Relaxed surfaces of Ta2TcB2 (Pnnm)

Miller indices refer to the conventional cell with roughly a = 7.5 Å, b = 9.7 Å, c = 3.2 Å. A slab's termination, or an adsorbate's site, needn't be the most stable one. Unless it was free, the lattice is the bulk crystal's, which may come from another functional.

A (221) slab (32 B, 32 Ta and 16 Tc atoms), relaxed in RPBE:
80
Lattice="9.9692 0 0 4.1602 11.0912 0 0 0 22.4533" pbc="T T F"
B 2.286 1.48 7.565
B 5.675 4.498 7.565
B 11.851 7.077 7.606
B 10.351 9.998 7.613
Ta 4.462 2.493 7.753
Ta 7.935 5.251 7.837
Tc 10.68 5.198 7.945
Ta 4.061 8.157 7.894
Tc 5.212 10.773 7.91
Ta 12.527 11.058 7.852
B 6.077 0.611 7.994
Tc 7.107 2.653 8.005
B 5.705 6.192 8.032
B 11.675 8.846 7.992
B 2.235 3.239 8.101
Ta 9.513 7.846 8.065
Tc 6.747 8.13 8.128
Ta 8.051 10.663 8.076
Ta 9.984 2.417 8.182
Ta 3.455 5.307 8.169
B 10.05 0.528 9.687
B 3.593 3.45 9.706
B 9.699 6.061 9.697
B 8.251 8.969 9.756
Ta 2.346 1.407 9.901
Ta 5.851 4.254 9.942
Ta 11.891 7.11 9.991
Tc 13.123 9.655 10.021
Ta 10.427 9.985 9.977
Tc 5.054 1.564 10.115
Tc 8.638 4.094 10.07
Tc 4.703 7.061 10.207
Ta 7.427 6.761 10.297
Ta 5.97 9.626 10.284
Ta 7.838 1.388 10.352
Ta 11.383 4.227 10.354
B 9.611 7.784 10.435
B 10.125 2.187 10.527
B 8.175 10.682 10.497
B 3.661 5.097 10.55
B 1.493 2.367 11.927
B 12.117 10.548 11.903
B 7.603 4.964 11.957
B 6.167 7.861 12.019
Ta 0.235 0.328 12.099
Ta 3.78 3.167 12.101
Ta 9.808 6.019 12.169
Tc 11.075 8.585 12.246
Ta 8.352 8.885 12.157
Tc 6.564 2.99 12.338
Tc 2.98 0.461 12.383
Tc 2.656 5.991 12.432
Ta 5.767 0.3 12.512
Ta 5.352 5.661 12.477
Ta 3.887 8.536 12.462
Ta 9.272 3.147 12.553
B 8.025 1.104 12.747
B 7.527 6.677 12.697
B 1.568 4.026 12.766
B 6.08 9.585 12.756
Ta 1.635 2.137 14.271
Tc 9.032 7.516 14.325
Ta 12.323 10.339 14.284
B 9.383 1.316 14.352
Tc 4.511 1.902 14.448
Ta 7.727 4.983 14.378
Ta 6.265 7.799 14.388
B 10.073 9.454 14.421
B 5.541 3.944 14.459
Tc 10.566 4.873 14.543
B 4.104 6.8 14.462
Tc 5.098 10.448 14.508
Ta 3.251 4.588 14.602
Ta 11.717 7.489 14.559
Ta 7.843 10.395 14.616
Ta 7.156 2.061 14.701
B 5.427 5.648 14.841
B 3.928 8.569 14.847
B 5.944 0.056 14.888
B 9.332 3.075 14.888

A (221) slab with N added as an adsorbate (32 B, 1 N, 32 Ta and 16 Tc atoms), relaxed in RPBE with the first 40 atoms held:
81
Lattice="9.9692 0 0 4.1602 11.0912 0 0 0 22.4533" pbc="T T F"
B 2.286 1.48 6.315
B 5.675 4.498 6.315
B 11.851 7.077 6.356
B 10.351 9.998 6.363
Ta 4.462 2.493 6.503
Ta 7.935 5.251 6.587
Ta 4.061 8.157 6.644
Ta 12.527 11.058 6.602
B 6.077 0.611 6.744
Tc 10.68 5.198 6.695
B 11.675 8.846 6.742
Tc 5.212 10.773 6.66
Tc 7.107 2.653 6.755
B 5.705 6.192 6.782
Ta 9.513 7.846 6.815
Ta 8.051 10.663 6.826
Ta 9.984 2.417 6.932
B 2.235 3.239 6.851
Ta 3.455 5.307 6.919
Tc 6.747 8.13 6.878
B 10.05 0.528 8.437
B 9.699 6.061 8.447
B 3.593 3.45 8.456
B 8.251 8.969 8.506
Ta 2.346 1.407 8.651
Ta 5.851 4.254 8.692
Ta 11.891 7.11 8.741
Ta 10.427 9.985 8.727
Tc 8.638 4.094 8.82
Tc 13.123 9.655 8.771
Tc 5.054 1.564 8.865
Ta 7.427 6.761 9.047
Tc 4.703 7.061 8.957
Ta 5.97 9.626 9.034
Ta 7.838 1.388 9.102
Ta 11.383 4.227 9.104
B 9.611 7.784 9.185
B 8.175 10.682 9.247
B 10.125 2.187 9.277
B 3.661 5.097 9.3
B 1.493 2.374 10.692
B 7.594 4.96 10.701
B 12.131 10.54 10.669
B 6.175 7.859 10.768
Ta 0.245 0.34 10.853
Ta 3.773 3.168 10.865
Ta 9.81 6.02 10.913
Ta 8.355 8.884 10.896
Tc 11.092 8.577 10.992
Tc 3.002 0.464 11.109
Tc 6.539 2.977 11.105
Ta 5.351 5.667 11.223
Tc 2.654 5.996 11.164
Ta 3.904 8.558 11.22
Ta 5.761 0.283 11.272
Ta 9.255 3.162 11.296
B 7.53 6.68 11.441
B 8.036 1.111 11.509
B 1.543 4.057 11.498
B 6.095 9.577 11.485
B 9.352 1.348 13.048
Ta 12.372 10.348 13.05
Ta 1.575 2.209 13.068
Ta 7.715 4.985 13.118
Tc 9.061 7.509 13.068
Ta 6.287 7.788 13.139
Tc 4.428 1.825 13.225
B 5.505 3.91 13.15
B 4.128 6.812 13.241
Tc 5.23 10.476 13.248
Ta 3.238 4.623 13.316
Tc 10.546 4.898 13.285
Ta 11.776 7.502 13.326
B 10.229 9.386 13.287
Ta 7.145 2.057 13.461
Ta 8.011 10.213 13.493
B 5.999 0.012 13.644
B 9.274 3.099 13.636
B 5.424 5.621 13.583
B 3.971 8.602 13.584
N 2.663 0.711 13.979

A (221) slab with N added as an adsorbate (32 B, 1 N, 32 Ta and 16 Tc atoms), relaxed in RPBE with the first 40 atoms held:
81
Lattice="9.9692 0 0 4.1602 11.0912 0 0 0 22.4533" pbc="T T F"
B 2.286 1.48 6.315
B 5.675 4.498 6.315
B 11.851 7.077 6.356
B 10.351 9.998 6.363
Ta 4.462 2.493 6.503
Ta 7.935 5.251 6.587
Ta 4.061 8.157 6.644
Ta 12.527 11.058 6.602
B 6.077 0.611 6.744
Tc 10.68 5.198 6.695
B 11.675 8.846 6.742
Tc 5.212 10.773 6.66
Tc 7.107 2.653 6.755
B 5.705 6.192 6.782
Ta 9.513 7.846 6.815
Ta 8.051 10.663 6.826
Ta 9.984 2.417 6.932
B 2.235 3.239 6.851
Ta 3.455 5.307 6.919
Tc 6.747 8.13 6.878
B 10.05 0.528 8.437
B 9.699 6.061 8.447
B 3.593 3.45 8.456
B 8.251 8.969 8.506
Ta 2.346 1.407 8.651
Ta 5.851 4.254 8.692
Ta 11.891 7.11 8.741
Ta 10.427 9.985 8.727
Tc 8.638 4.094 8.82
Tc 13.123 9.655 8.771
Tc 5.054 1.564 8.865
Ta 7.427 6.761 9.047
Tc 4.703 7.061 8.957
Ta 5.97 9.626 9.034
Ta 7.838 1.388 9.102
Ta 11.383 4.227 9.104
B 9.611 7.784 9.185
B 8.175 10.682 9.247
B 10.125 2.187 9.277
B 3.661 5.097 9.3
B 12.116 10.55 10.648
B 1.486 2.373 10.672
B 7.595 4.959 10.694
Ta 0.237 0.325 10.848
B 6.171 7.866 10.762
Ta 3.772 3.185 10.864
Ta 9.807 6.016 10.917
Ta 8.357 8.882 10.911
Tc 11.086 8.585 10.979
Tc 2.981 0.467 11.13
Tc 6.552 2.983 11.091
Ta 5.345 5.661 11.215
Tc 2.653 5.991 11.197
Ta 3.875 8.536 11.213
Ta 5.766 0.295 11.263
Ta 9.253 3.135 11.292
B 7.534 6.673 11.442
B 8.027 1.094 11.505
B 1.54 4.041 11.523
B 6.088 9.584 11.506
Ta 1.633 2.152 13.003
Tc 9.041 7.485 13.038
Ta 12.322 10.335 13.024
B 9.367 1.298 13.055
Ta 7.725 4.969 13.11
B 4.159 6.821 13.071
Ta 6.279 7.803 13.127
B 10.081 9.432 13.102
Tc 4.495 1.894 13.195
B 5.538 3.933 13.162
Tc 10.512 4.806 13.339
Tc 5.11 10.45 13.258
Ta 11.792 7.397 13.449
Ta 7.846 10.382 13.358
Ta 7.141 2.043 13.456
Ta 3.26 4.646 13.503
B 5.947 0.032 13.627
B 9.29 3.056 13.626
B 5.438 5.643 13.565
B 3.942 8.583 13.584
N 11.863 5.739 14.539
